Relaxed point defects in Zr3WN6 (Cmc21)

Each is one defect in a periodic cell, named by the atoms that it adds and removes. Nearby atoms may have rearranged, and its site needn't be the most stable one. Unless it was free, the lattice is the bulk crystal's, which may come from another functional.

N in place of one W atom (N49W7Zr24, charge -4, atomic moments summing to 0.7 μB), loosely relaxed in r2SCAN:
80
Lattice="-8.5917 0 5.3206 -8.5917 0 -5.3206 0 -10.9338 0" pbc="T T T"
W -8.638 -3.266 -4.886
N -8.753 -7.894 -4.26
N -8.643 -4.998 -4.181
N -10.035 -2.469 -3.974
N -7.227 -2.524 -3.971
N -10.017 -10.658 -3.886
N -7.191 -10.718 -3.819
Zr -8.633 -0.967 -2.655
Zr -10.609 -9.125 -2.581
Zr -4.338 -6.539 -2.632
Zr -10.34 -4.395 -2.405
Zr -5.951 -9.818 -2.298
Zr -6.965 -4.45 -2.345
W -12.972 -2.223 -2.216
W -4.331 -2.226 -2.245
N -8.753 -5.721 -1.634
N -4.351 -0.479 -1.555
N -12.581 -8.642 -1.477
N -4.123 -8.627 -1.54
N -8.631 -3.053 -1.453
N -13.101 -0.558 -1.432
N -9.37 -7.994 -1.34
N -14.322 -3.088 -1.29
N -5.737 -2.986 -1.311
N -2.928 -2.977 -1.32
N -11.49 -2.845 -1.324
N -10.015 -10.803 -1.248
N -8.48 -6.984 -1.226
N -5.729 -5.725 -1.169
N -2.94 -5.712 -1.174
N -11.565 -5.641 -1.154
N -7.27 -0.251 -1.2
N -14.364 -5.789 -1.134
N -6.504 -8.677 -0.635
Zr -0.01 -9.876 0.004
Zr -8.493 -9.815 0.033
Zr -13.011 -4.483 0.036
Zr -4.345 -4.469 0.01
Zr -11.189 -0.936 0.108
W -4.584 -8.781 0.333
Zr -6.887 -6.778 0.332
Zr -1.67 -6.602 0.332
Zr -10.268 -6.431 0.309
Zr -14.61 -1.056 0.295
Zr -6.033 -1.091 0.26
Zr -2.672 -0.995 0.32
W -12.82 -8.75 0.401
Zr -15.648 -6.691 0.409
W -8.65 -3.301 0.427
N -4.461 -10.487 1.005
N -12.771 -10.483 1.112
N -3.082 -7.944 1.206
N -8.707 -5.034 1.207
N -12.937 -2.354 1.202
N -4.337 -2.321 1.197
N -11.445 -7.975 1.3
N -8.618 -7.856 1.286
N -10.042 -2.474 1.268
N -9.907 -10.748 1.435
N -14.268 -8.051 1.379
N -7.241 -2.553 1.358
N -7.166 -10.776 1.525
N -14.349 -5.315 1.504
N -11.572 -5.257 1.507
N -5.71 -5.264 1.496
N -2.953 -5.245 1.485
N -5.723 -7.987 1.704
Zr -4.341 -6.511 2.671
Zr -8.593 -1.066 2.652
Zr -11.203 -9.963 2.9
Zr -5.903 -9.918 2.961
Zr -10.313 -4.478 2.987
Zr -6.962 -4.542 2.98
W -8.53 -7.717 3.14
N -8.642 -5.972 3.845
N -9.967 -8.508 3.915
N -8.634 -3.177 3.863
N -7.12 -8.484 4.096
N -10.038 -0.279 4.121
N -7.252 -0.252 4.147

Zr in place of one N atom (N47W8Zr25, charge +1), loosely relaxed in r2SCAN:
80
Lattice="-8.5917 0 5.3206 -8.5917 0 -5.3206 0 -10.9338 0" pbc="T T T"
W -8.576 -3.245 -4.848
N -8.455 -7.777 -4.232
N -8.521 -4.997 -4.111
N -10.061 -2.682 -3.973
N -7.262 -2.31 -3.916
N -10.216 -0.124 -3.67
Zr -12.924 -6.479 -2.571
Zr -8.755 -1.204 -2.473
Zr -10.219 -4.51 -2.371
Zr -6.906 -4.47 -2.301
W -12.798 -2.195 -2.261
Zr -11.246 -9.94 -2.223
Zr -5.899 -9.906 -2.152
W -8.431 -7.763 -2.239
W -4.337 -2.239 -2.237
N -4.262 -8.578 -1.459
N -12.785 -8.537 -1.503
N -8.499 -6.007 -1.473
N -12.818 -0.468 -1.485
N -4.272 -0.51 -1.52
N -9.857 -8.486 -1.372
N -8.623 -3.17 -1.434
N -11.427 -2.966 -1.318
N -5.727 -2.978 -1.266
N -2.927 -2.979 -1.313
N -14.239 -2.898 -1.347
N -11.431 -5.711 -1.165
N -5.635 -5.72 -1.185
N -2.868 -5.671 -1.179
N -14.201 -5.537 -1.175
N -7.217 -0.295 -1.239
N -7.094 -8.447 -1.144
N -9.935 -0.247 -1.056
Zr -8.569 -9.928 0.045
Zr -4.282 -4.489 0.009
Zr -12.768 -4.408 0.039
Zr -14.489 -1.316 0.113
Zr -2.718 -1.237 0.229
Zr -1.025 -9.61 0.329
Zr -10.213 -6.557 0.288
Zr -6.87 -6.565 0.281
Zr -1.609 -6.459 0.276
Zr -15.461 -6.293 0.302
Zr -6.005 -1.129 0.304
Zr -11.276 -0.976 0.317
Zr -15.519 -9.366 0.396
W -12.794 -8.775 0.351
W -4.206 -8.82 0.413
W -8.628 -3.246 0.48
N -13.566 -10.458 1.126
N -4.413 -10.547 1.118
N -2.595 -8.285 1.229
N -8.524 -7.799 1.23
N -8.6 -4.974 1.18
N -12.836 -2.366 1.193
N -4.336 -2.42 1.189
N -11.416 -8.066 1.347
N -14.228 -7.831 1.283
N -5.519 -7.958 1.362
N -10.003 -2.479 1.419
N -7.209 -2.53 1.418
N -7.221 -10.771 1.524
N -9.976 -10.723 1.546
N -2.911 -5.37 1.495
N -11.433 -5.314 1.483
N -5.699 -5.279 1.482
N -14.193 -5.098 1.512
Zr -12.86 -6.504 2.641
Zr -5.891 -9.866 2.847
Zr -8.635 -0.977 2.769
Zr -10.24 -4.409 2.945
Zr -6.91 -4.359 2.893
Zr -11.212 -9.851 2.962
W -8.521 -7.597 3.092
N -8.554 -5.842 3.803
N -10.002 -8.324 3.925
N -6.974 -8.206 3.88
N -8.582 -3.052 3.919
N -10.055 -0.171 4.206
N -7.126 -0.015 4.335

Zr in place of one N atom (N47W8Zr25, charge +3), loosely relaxed in r2SCAN:
80
Lattice="-8.5917 0 5.3206 -8.5917 0 -5.3206 0 -10.9338 0" pbc="T T T"
W -8.576 -3.22 -4.843
N -8.448 -7.754 -4.223
N -8.521 -4.958 -4.094
N -10.067 -2.676 -3.959
N -7.271 -2.253 -3.925
N -10.203 -0.109 -3.679
Zr -12.916 -6.494 -2.561
Zr -8.771 -1.214 -2.465
Zr -10.222 -4.512 -2.382
Zr -11.233 -9.936 -2.253
Zr -6.886 -4.45 -2.297
W -12.789 -2.191 -2.264
W -8.441 -7.748 -2.241
W -4.342 -2.23 -2.237
Zr -5.919 -9.915 -2.137
N -12.79 -8.568 -1.48
N -4.279 -8.598 -1.471
N -8.491 -6.02 -1.48
N -12.817 -0.476 -1.5
N -4.301 -0.529 -1.487
N -9.867 -8.484 -1.378
N -8.62 -3.176 -1.424
N -14.237 -2.88 -1.352
N -11.421 -2.986 -1.322
N -5.734 -2.961 -1.261
N -2.931 -2.974 -1.32
N -7.105 -8.447 -1.15
N -11.429 -5.718 -1.158
N -5.632 -5.709 -1.182
N -2.862 -5.667 -1.169
N -14.188 -5.52 -1.173
N -7.246 -0.275 -1.234
N -9.974 -0.22 -1.07
Zr -8.587 -9.916 0.041
Zr -4.279 -4.49 0.025
Zr -12.753 -4.407 0.037
Zr -14.48 -1.305 0.094
Zr -2.715 -1.252 0.225
Zr -0.986 -9.616 0.333
Zr -10.225 -6.579 0.292
Zr -6.864 -6.578 0.275
Zr -1.619 -6.473 0.277
Zr -15.47 -6.234 0.269
Zr -11.14 -1.17 0.349
Zr -6.007 -1.151 0.281
Zr -15.502 -9.331 0.37
W -4.214 -8.821 0.41
W -12.86 -8.744 0.386
W -8.588 -3.301 0.476
N -4.42 -10.54 1.109
N -13.554 -10.411 1.138
N -2.601 -8.301 1.221
N -8.53 -7.817 1.226
N -14.213 -7.742 1.23
N -8.575 -5.013 1.186
N -4.341 -2.412 1.186
N -12.837 -2.327 1.18
N -11.427 -8.089 1.355
N -5.526 -7.974 1.365
N -9.974 -2.551 1.443
N -7.188 -2.563 1.407
N -10.045 -10.767 1.53
N -7.253 -10.797 1.527
N -2.911 -5.39 1.507
N -11.429 -5.315 1.489
N -5.692 -5.299 1.489
N -14.206 -5.076 1.516
Zr -12.854 -6.482 2.653
Zr -5.924 -9.86 2.812
Zr -8.646 -0.991 2.787
Zr -6.888 -4.356 2.882
Zr -11.192 -9.817 2.97
Zr -10.234 -4.418 2.962
W -8.522 -7.579 3.083
N -8.546 -5.837 3.831
N -9.991 -8.317 3.935
N -6.971 -8.183 3.856
N -8.583 -3.04 3.922
N -10.071 -0.162 4.208
N -7.134 -10.924 4.341

Zr in place of one N atom (N47W8Zr25, charge +5, atomic moments summing to 1.3 μB), loosely relaxed in r2SCAN:
80
Lattice="-8.5917 0 5.3206 -8.5917 0 -5.3206 0 -10.9338 0" pbc="T T T"
W -8.587 -3.234 -4.826
N -8.383 -7.841 -4.171
N -8.521 -4.978 -4.069
N -10.09 -2.708 -3.949
N -7.305 -2.221 -3.92
N -10.163 -0.125 -3.693
Zr -12.935 -6.483 -2.524
Zr -10.245 -4.519 -2.376
Zr -8.798 -1.28 -2.416
Zr -11.212 -9.943 -2.277
Zr -6.897 -4.463 -2.274
W -12.807 -2.182 -2.281
Zr -5.871 -9.951 -2.162
W -8.46 -7.708 -2.205
W -4.368 -2.252 -2.247
N -12.854 -0.457 -1.561
N -12.769 -8.573 -1.477
N -4.284 -8.64 -1.484
N -4.341 -0.553 -1.509
N -8.519 -6.002 -1.415
N -8.641 -3.195 -1.404
N -14.263 -2.852 -1.369
N -9.872 -8.48 -1.344
N -11.435 -2.965 -1.32
N -5.759 -2.964 -1.259
N -2.954 -2.986 -1.318
N -7.266 -0.263 -1.266
N -7.101 -8.444 -1.218
N -5.627 -5.717 -1.164
N -2.858 -5.686 -1.152
N -14.189 -5.472 -1.158
N -11.441 -5.71 -1.133
N -9.997 -0.215 -1.069
Zr -8.605 -9.917 0.03
Zr -4.272 -4.5 0.043
Zr -12.749 -4.384 0.054
Zr -14.516 -1.315 0.066
Zr -2.708 -1.295 0.212
Zr -0.96 -9.664 0.306
Zr -6.845 -6.57 0.302
Zr -10.196 -6.543 0.299
Zr -1.617 -6.485 0.269
Zr -15.456 -6.193 0.262
Zr -11.159 -1.191 0.348
Zr -6.02 -1.178 0.256
Zr -15.455 -9.29 0.351
W -4.202 -8.812 0.398
W -12.77 -8.714 0.385
W -8.613 -3.311 0.496
N -4.429 -10.528 1.061
N -13.528 -10.37 1.083
N -14.122 -7.691 1.13
N -2.551 -8.364 1.169
N -8.501 -7.819 1.234
N -8.586 -5.01 1.238
N -4.356 -2.404 1.17
N -12.875 -2.303 1.163
N -11.361 -8.077 1.375
N -5.506 -7.977 1.379
N -7.215 -2.557 1.41
N -10.037 -10.778 1.517
N -7.254 -10.81 1.531
N -2.917 -5.436 1.518
N -11.441 -5.302 1.508
N -5.699 -5.295 1.507
N -14.212 -5.064 1.54
N -9.995 -2.554 1.461
Zr -12.851 -6.46 2.661
Zr -5.925 -9.851 2.751
Zr -8.655 -1.007 2.77
Zr -11.158 -9.794 2.937
Zr -6.903 -4.338 2.882
Zr -10.238 -4.419 2.976
W -8.492 -7.57 3.086
N -9.948 -8.329 3.938
N -6.934 -8.161 3.866
N -8.542 -5.841 3.863
N -8.602 -3.028 3.949
N -10.114 -0.154 4.198
N -7.198 -10.875 4.379

Zr in place of one N atom (N47W8Zr25, charge +7), loosely relaxed in r2SCAN:
80
Lattice="-8.5917 0 5.3206 -8.5917 0 -5.3206 0 -10.9338 0" pbc="T T T"
W -8.606 -3.275 -4.808
N -8.218 -8.089 -4.094
N -8.54 -5.038 -4.043
N -10.12 -2.772 -3.94
N -7.349 -2.223 -3.908
N -10.147 -0.187 -3.7
Zr -12.961 -6.471 -2.478
Zr -10.281 -4.537 -2.378
Zr -8.829 -1.353 -2.378
Zr -11.175 -9.956 -2.295
W -4.415 -2.276 -2.251
W -12.864 -2.137 -2.276
W -8.45 -7.725 -2.168
Zr -6.924 -4.484 -2.243
Zr -5.803 -10 -2.141
N -12.913 -0.395 -1.593
N -4.269 -8.662 -1.519
N -12.726 -8.584 -1.46
N -4.383 -0.576 -1.516
N -8.5 -6.019 -1.375
N -8.686 -3.238 -1.386
N -14.351 -2.754 -1.387
N -9.861 -8.495 -1.308
N -5.809 -2.961 -1.255
N -3.005 -3.016 -1.311
N -11.491 -2.938 -1.322
N -7.283 -0.261 -1.291
N -7.076 -8.466 -1.24
N -5.608 -5.722 -1.151
N -11.448 -5.701 -1.104
N -2.843 -5.723 -1.132
N -14.184 -5.362 -1.143
N -10.013 -0.23 -1.064
Zr -8.62 -9.933 0.029
Zr -4.267 -4.529 0.074
Zr -12.737 -4.337 0.085
Zr -14.594 -1.263 0.076
Zr -0.903 -9.82 0.248
Zr -15.348 -9.111 0.184
Zr -15.417 -6.102 0.248
Zr -2.727 -1.37 0.217
Zr -6.052 -1.208 0.249
Zr -6.819 -6.577 0.306
Zr -10.172 -6.507 0.311
Zr -1.611 -6.52 0.251
W -4.127 -8.81 0.363
W -12.662 -8.685 0.396
Zr -11.183 -1.211 0.353
W -8.661 -3.325 0.51
N -4.437 -10.513 1.006
N -13.977 -7.56 0.965
N -13.625 -10.278 1.074
N -2.452 -8.442 1.117
N -8.469 -7.821 1.226
N -4.392 -2.405 1.178
N -12.937 -2.253 1.153
N -8.603 -5.008 1.279
N -11.285 -8.039 1.42
N -5.425 -7.97 1.353
N -7.267 -2.55 1.408
N -10.047 -10.784 1.507
N -2.932 -5.512 1.53
N -11.45 -5.271 1.527
N -5.714 -5.299 1.527
N -10.037 -2.56 1.482
N -7.256 -10.826 1.566
N -14.218 -5.015 1.569
Zr -5.873 -9.792 2.62
Zr -12.835 -6.433 2.663
Zr -8.687 -1.036 2.763
Zr -11.101 -9.754 2.924
Zr -6.919 -4.301 2.864
Zr -10.245 -4.415 2.999
W -8.456 -7.542 3.063
N -6.812 -8.059 3.748
N -8.541 -5.837 3.885
N -9.839 -8.38 3.951
N -8.645 -3.017 3.979
N -10.178 -0.202 4.183
N -7.41 -10.787 4.548

Zr in place of one N atom (N47W8Zr25, charge -1), loosely relaxed in r2SCAN:
80
Lattice="-8.5917 0 5.3206 -8.5917 0 -5.3206 0 -10.9338 0" pbc="T T T"
W -8.596 -3.265 -4.877
N -8.454 -7.784 -4.225
N -8.562 -5.009 -4.138
N -10.07 -2.666 -4.001
N -7.256 -2.408 -3.924
N -10.198 -0.107 -3.696
Zr -12.912 -6.497 -2.616
Zr -8.677 -1.135 -2.574
Zr -10.222 -4.498 -2.391
Zr -11.245 -9.97 -2.258
Zr -6.917 -4.445 -2.326
W -8.447 -7.792 -2.239
W -12.836 -2.202 -2.228
W -4.34 -2.236 -2.213
Zr -5.943 -9.904 -2.072
N -12.772 -8.559 -1.513
N -4.275 -8.53 -1.463
N -8.489 -6.013 -1.519
N -8.61 -3.177 -1.452
N -4.287 -0.513 -1.469
N -9.868 -8.518 -1.357
N -12.803 -0.484 -1.428
N -11.467 -3.011 -1.315
N -5.73 -2.974 -1.251
N -2.926 -2.981 -1.306
N -14.28 -2.895 -1.308
N -11.422 -5.731 -1.182
N -5.636 -5.703 -1.205
N -2.86 -5.663 -1.187
N -14.189 -5.557 -1.211
N -7.28 -0.326 -1.165
N -7.096 -8.443 -1.106
N -9.971 -0.273 -1.084
Zr -8.594 -9.947 0.048
Zr -4.283 -4.482 0.008
Zr -12.787 -4.417 0.016
Zr -1.059 -9.627 0.242
Zr -14.492 -1.242 0.211
Zr -2.768 -1.178 0.248
Zr -6.857 -6.582 0.264
Zr -10.189 -6.538 0.278
Zr -1.616 -6.487 0.276
Zr -15.485 -6.318 0.253
Zr -5.986 -1.058 0.319
Zr -11.234 -1.017 0.343
W -4.202 -8.862 0.402
W -12.769 -8.707 0.361
W -8.6 -3.242 0.451
Zr -15.535 -9.375 0.589
N -13.35 -10.386 1.133
N -8.587 -4.974 1.141
N -4.417 -10.568 1.223
N -2.61 -8.249 1.224
N -8.525 -7.791 1.221
N -14.159 -7.732 1.188
N -12.836 -2.354 1.219
N -4.336 -2.439 1.229
N -11.379 -8.04 1.353
N -5.51 -7.961 1.355
N -9.992 -2.489 1.4
N -7.191 -2.525 1.393
N -10.016 -10.719 1.538
N -2.913 -5.36 1.481
N -11.43 -5.294 1.462
N -5.689 -5.276 1.462
N -14.226 -5.098 1.485
N -7.234 -10.733 1.56
Zr -12.853 -6.475 2.632
Zr -8.64 -0.99 2.762
Zr -5.924 -9.882 2.92
Zr -10.232 -4.399 2.946
Zr -6.905 -4.358 2.884
Zr -11.279 -9.869 3.001
W -8.51 -7.609 3.088
N -8.548 -5.846 3.78
N -10.019 -8.314 3.88
N -7.01 -8.233 3.95
N -8.58 -3.086 3.873
N -10.013 -0.251 4.166
N -7.094 -0.006 4.36

Zr in place of one N atom (N47W8Zr25, charge +2, atomic moments summing to 0.7 μB), loosely relaxed in r2SCAN:
80
Lattice="-8.5917 0 5.3206 -8.5917 0 -5.3206 0 -10.9338 0" pbc="T T T"
W -8.575 -3.237 -4.847
N -8.453 -7.77 -4.223
N -8.521 -4.981 -4.105
N -10.062 -2.681 -3.969
N -7.265 -2.29 -3.919
N -10.214 -0.118 -3.667
Zr -12.922 -6.485 -2.567
Zr -8.758 -1.209 -2.473
Zr -10.22 -4.51 -2.376
Zr -6.893 -4.457 -2.299
W -12.789 -2.196 -2.264
Zr -11.243 -9.935 -2.224
W -8.437 -7.752 -2.238
W -4.338 -2.231 -2.239
Zr -5.908 -9.909 -2.15
N -4.269 -8.589 -1.463
N -12.794 -8.547 -1.494
N -8.496 -6.011 -1.474
N -12.809 -0.479 -1.486
N -4.282 -0.515 -1.509
N -9.862 -8.483 -1.374
N -8.62 -3.175 -1.431
N -11.42 -2.976 -1.319
N -5.728 -2.967 -1.264
N -2.929 -2.975 -1.318
N -14.234 -2.891 -1.35
N -7.099 -8.446 -1.15
N -11.431 -5.713 -1.162
N -5.633 -5.713 -1.184
N -2.865 -5.667 -1.175
N -14.199 -5.53 -1.174
N -7.224 -0.284 -1.239
N -9.94 -0.235 -1.062
Zr -8.573 -9.918 0.041
Zr -4.28 -4.488 0.017
Zr -12.761 -4.408 0.038
Zr -14.487 -1.316 0.106
Zr -2.713 -1.246 0.229
Zr -1.012 -9.612 0.34
Zr -10.222 -6.569 0.292
Zr -6.868 -6.568 0.278
Zr -1.618 -6.467 0.274
Zr -15.461 -6.273 0.287
Zr -11.213 -1.05 0.327
Zr -6.006 -1.141 0.293
Zr -15.514 -9.356 0.376
W -12.823 -8.77 0.365
W -4.212 -8.82 0.413
W -8.614 -3.266 0.479
N -4.418 -10.544 1.113
N -13.564 -10.445 1.13
N -2.602 -8.291 1.23
N -8.528 -7.803 1.228
N -8.597 -4.985 1.186
N -12.836 -2.353 1.186
N -4.336 -2.414 1.185
N -14.226 -7.805 1.269
N -11.426 -8.073 1.352
N -5.525 -7.964 1.361
N -9.992 -2.498 1.428
N -7.202 -2.542 1.412
N -7.238 -10.781 1.523
N -10.007 -10.735 1.541
N -2.911 -5.38 1.5
N -11.434 -5.313 1.486
N -5.699 -5.286 1.484
N -14.201 -5.095 1.513
Zr -12.858 -6.499 2.645
Zr -5.906 -9.866 2.831
Zr -8.639 -0.986 2.772
Zr -10.239 -4.411 2.949
Zr -6.901 -4.356 2.887
Zr -11.196 -9.835 2.97
W -8.523 -7.589 3.089
N -8.55 -5.843 3.818
N -9.998 -8.318 3.937
N -6.974 -8.198 3.868
N -8.582 -3.051 3.919
N -10.059 -0.164 4.209
N -7.121 -0.01 4.329

Zr in place of one N atom (N47W8Zr25, charge +4, atomic moments summing to 0.7 μB), loosely relaxed in r2SCAN:
80
Lattice="-8.5917 0 5.3206 -8.5917 0 -5.3206 0 -10.9338 0" pbc="T T T"
W -8.581 -3.228 -4.837
N -8.429 -7.795 -4.211
N -8.522 -4.972 -4.093
N -10.075 -2.689 -3.955
N -7.282 -2.253 -3.919
N -10.191 -0.116 -3.684
Zr -12.926 -6.489 -2.546
Zr -8.782 -1.238 -2.452
Zr -10.229 -4.521 -2.382
Zr -11.229 -9.949 -2.263
Zr -6.89 -4.449 -2.289
W -12.797 -2.192 -2.27
W -8.436 -7.743 -2.229
W -4.349 -2.234 -2.241
Zr -5.917 -9.927 -2.133
N -12.788 -8.578 -1.467
N -4.276 -8.598 -1.477
N -8.495 -6.017 -1.464
N -12.831 -0.475 -1.518
N -4.309 -0.534 -1.504
N -9.866 -8.483 -1.379
N -8.631 -3.181 -1.42
N -14.248 -2.868 -1.352
N -11.428 -2.983 -1.321
N -5.74 -2.96 -1.256
N -2.936 -2.974 -1.322
N -7.102 -8.453 -1.15
N -5.632 -5.708 -1.172
N -2.863 -5.664 -1.163
N -14.188 -5.496 -1.169
N -7.258 -0.272 -1.238
N -11.434 -5.717 -1.149
N -9.984 -0.216 -1.07
Zr -8.594 -9.917 0.036
Zr -4.279 -4.489 0.034
Zr -12.748 -4.4 0.045
Zr -14.498 -1.305 0.092
Zr -2.71 -1.272 0.221
Zr -0.976 -9.624 0.323
Zr -10.204 -6.56 0.289
Zr -6.859 -6.574 0.287
Zr -1.622 -6.476 0.265
Zr -15.461 -6.208 0.261
Zr -11.149 -1.186 0.344
Zr -6.008 -1.166 0.27
Zr -15.485 -9.302 0.37
W -4.227 -8.818 0.399
W -12.804 -8.721 0.398
W -8.594 -3.305 0.48
N -4.426 -10.539 1.091
N -13.534 -10.378 1.112
N -2.586 -8.343 1.177
N -8.522 -7.818 1.234
N -14.17 -7.72 1.184
N -8.571 -5.014 1.195
N -4.346 -2.41 1.18
N -12.852 -2.316 1.173
N -11.38 -8.088 1.364
N -5.522 -7.976 1.383
N -9.979 -2.556 1.449
N -7.197 -2.56 1.407
N -10.046 -10.782 1.527
N -7.26 -10.805 1.538
N -2.912 -5.416 1.511
N -11.428 -5.318 1.496
N -5.691 -5.298 1.497
N -14.208 -5.073 1.525
Zr -12.849 -6.47 2.669
Zr -5.932 -9.861 2.783
Zr -8.66 -1.002 2.777
Zr -11.191 -9.816 2.948
Zr -6.892 -4.345 2.878
Zr -10.235 -4.414 2.963
W -8.513 -7.58 3.087
N -8.547 -5.839 3.835
N -9.984 -8.32 3.941
N -6.955 -8.17 3.866
N -8.591 -3.034 3.932
N -10.096 -0.141 4.21
N -7.158 -10.895 4.367

Zr in place of one N atom (N47W8Zr25, charge +6, atomic moments summing to 0.6 μB), loosely relaxed in r2SCAN:
80
Lattice="-8.5917 0 5.3206 -8.5917 0 -5.3206 0 -10.9338 0" pbc="T T T"
W -8.601 -3.259 -4.816
N -8.322 -7.955 -4.162
N -8.531 -5.015 -4.062
N -10.112 -2.752 -3.942
N -7.333 -2.226 -3.91
N -10.133 -0.162 -3.721
Zr -12.95 -6.473 -2.499
Zr -10.27 -4.53 -2.384
Zr -8.817 -1.324 -2.396
Zr -11.19 -9.957 -2.321
Zr -6.912 -4.482 -2.259
W -12.861 -2.155 -2.273
W -8.439 -7.731 -2.191
W -4.403 -2.273 -2.242
Zr -5.865 -9.983 -2.139
N -12.907 -0.417 -1.582
N -12.723 -8.574 -1.501
N -4.279 -8.638 -1.509
N -4.365 -0.579 -1.509
N -8.5 -6.024 -1.4
N -8.677 -3.226 -1.399
N -14.343 -2.779 -1.373
N -9.856 -8.496 -1.347
N -11.486 -2.95 -1.324
N -2.99 -3.012 -1.306
N -7.29 -0.273 -1.251
N -7.084 -8.463 -1.202
N -5.61 -5.727 -1.158
N -14.184 -5.395 -1.157
N -5.796 -2.968 -1.246
N -11.441 -5.706 -1.114
N -2.844 -5.711 -1.143
N -10.02 -0.221 -1.076
N -15.943 -10.781 -0.745
Zr -8.615 -9.927 0.032
Zr -4.267 -4.523 0.057
Zr -12.741 -4.358 0.08
Zr -14.56 -1.271 0.086
Zr -0.922 -9.77 0.214
Zr -15.437 -6.139 0.233
Zr -2.725 -1.343 0.215
Zr -6.827 -6.58 0.306
Zr -10.165 -6.505 0.307
Zr -1.609 -6.526 0.26
Zr -11.195 -1.18 0.347
Zr -6.037 -1.191 0.265
Zr -15.359 -9.165 0.369
W -4.173 -8.818 0.372
W -12.654 -8.679 0.361
W -8.651 -3.312 0.499
N -4.435 -10.526 1.04
N -14 -7.604 1.002
N -13.443 -10.304 1.074
N -2.496 -8.435 1.104
N -8.468 -7.82 1.236
N -4.381 -2.413 1.181
N -12.921 -2.277 1.161
N -8.595 -5.003 1.252
N -11.277 -8.051 1.396
N -5.461 -7.977 1.382
N -7.261 -2.542 1.411
N -10.036 -10.788 1.505
N -2.922 -5.497 1.521
N -11.442 -5.282 1.519
N -5.708 -5.294 1.515
N -10.032 -2.55 1.466
N -7.253 -10.811 1.584
N -14.217 -5.045 1.555
Zr -5.898 -9.796 2.709
Zr -12.831 -6.451 2.67
Zr -8.689 -1.032 2.748
Zr -11.163 -9.776 2.901
Zr -6.916 -4.312 2.861
Zr -10.243 -4.419 2.995
W -8.462 -7.566 3.08
N -9.902 -8.364 3.923
N -6.872 -8.104 3.858
N -8.541 -5.842 3.866
N -8.641 -3.023 3.965
N -10.169 -0.186 4.171

W in place of one N atom (N47W9Zr24, charge +1), loosely relaxed in r2SCAN:
80
Lattice="-8.5917 0 5.3206 -8.5917 0 -5.3206 0 -10.9338 0" pbc="T T T"
W -8.521 -3.389 -4.877
N -10.021 -2.706 -4.086
N -8.601 -8.075 -4.034
N -8.534 -5.143 -4.018
N -9.9 -10.812 -3.908
N -7.261 -2.424 -3.941
W -8.44 -9.919 -2.763
Zr -12.894 -6.472 -2.581
Zr -4.245 -6.531 -2.586
Zr -5.767 -9.805 -2.461
Zr -9.053 -1.549 -2.467
Zr -11.313 -9.732 -2.428
Zr -10.247 -4.451 -2.379
Zr -6.887 -4.505 -2.269
W -4.261 -2.207 -2.256
W -12.792 -2.112 -2.303
W -8.864 -7.457 -2.158
N -11.159 -2.583 -1.573
N -12.892 -0.393 -1.56
N -4.289 -8.571 -1.464
N -12.958 -8.534 -1.483
N -7.368 -8.472 -1.51
N -4.253 -0.476 -1.518
N -8.534 -3.279 -1.368
N -7.234 -0.178 -1.427
N -9.875 -10.848 -1.288
N -5.667 -2.955 -1.342
N -2.877 -2.953 -1.305
N -14.119 -2.948 -1.275
N -10.237 -8.128 -1.163
N -8.48 -5.836 -1.224
N -14.314 -5.677 -1.115
N -5.625 -5.708 -1.11
N -2.863 -5.696 -1.112
N -11.534 -5.5 -1.1
Zr -4.24 -4.441 0.04
Zr -8.525 -9.767 0.073
Zr -12.955 -4.44 0.149
Zr -6.008 -1.031 0.11
Zr -14.486 -1.197 0.171
Zr -11.16 -0.963 0.207
Zr -15.519 -6.596 0.325
Zr -2.608 -1.061 0.252
W -12.84 -8.732 0.401
W -4.326 -8.727 0.421
Zr -1.633 -6.591 0.355
Zr -6.917 -6.47 0.354
Zr -10.282 -6.448 0.379
W -8.565 -3.33 0.522
N -12.918 -10.5 1.108
N -4.322 -10.469 1.103
N -8.583 -7.769 1.227
N -12.8 -2.341 1.155
N -4.303 -2.304 1.156
N -14.276 -8.077 1.327
N -5.734 -7.998 1.343
N -9.965 -2.451 1.327
N -9.973 -10.68 1.43
N -7.21 -10.739 1.433
N -11.493 -7.952 1.406
N -2.909 -8.029 1.379
N -8.599 -4.994 1.418
N -7.163 -2.507 1.356
N -14.271 -5.34 1.535
N -2.915 -5.315 1.522
N -5.677 -5.239 1.532
N -11.517 -5.22 1.576
Zr -8.598 -1.053 2.59
Zr -11.205 -9.901 2.921
Zr -5.97 -9.895 2.91
Zr -10.249 -4.433 3.031
Zr -6.883 -4.404 3.007
W -8.611 -7.622 3.113
N -8.53 -3.131 3.898
N -10.008 -8.44 4.012
N -7.217 -8.429 3.972
N -8.589 -5.958 3.988
N -9.993 -0.261 4.037
N -7.155 -0.208 4.191
Zr -8.648 -9.902 5.11
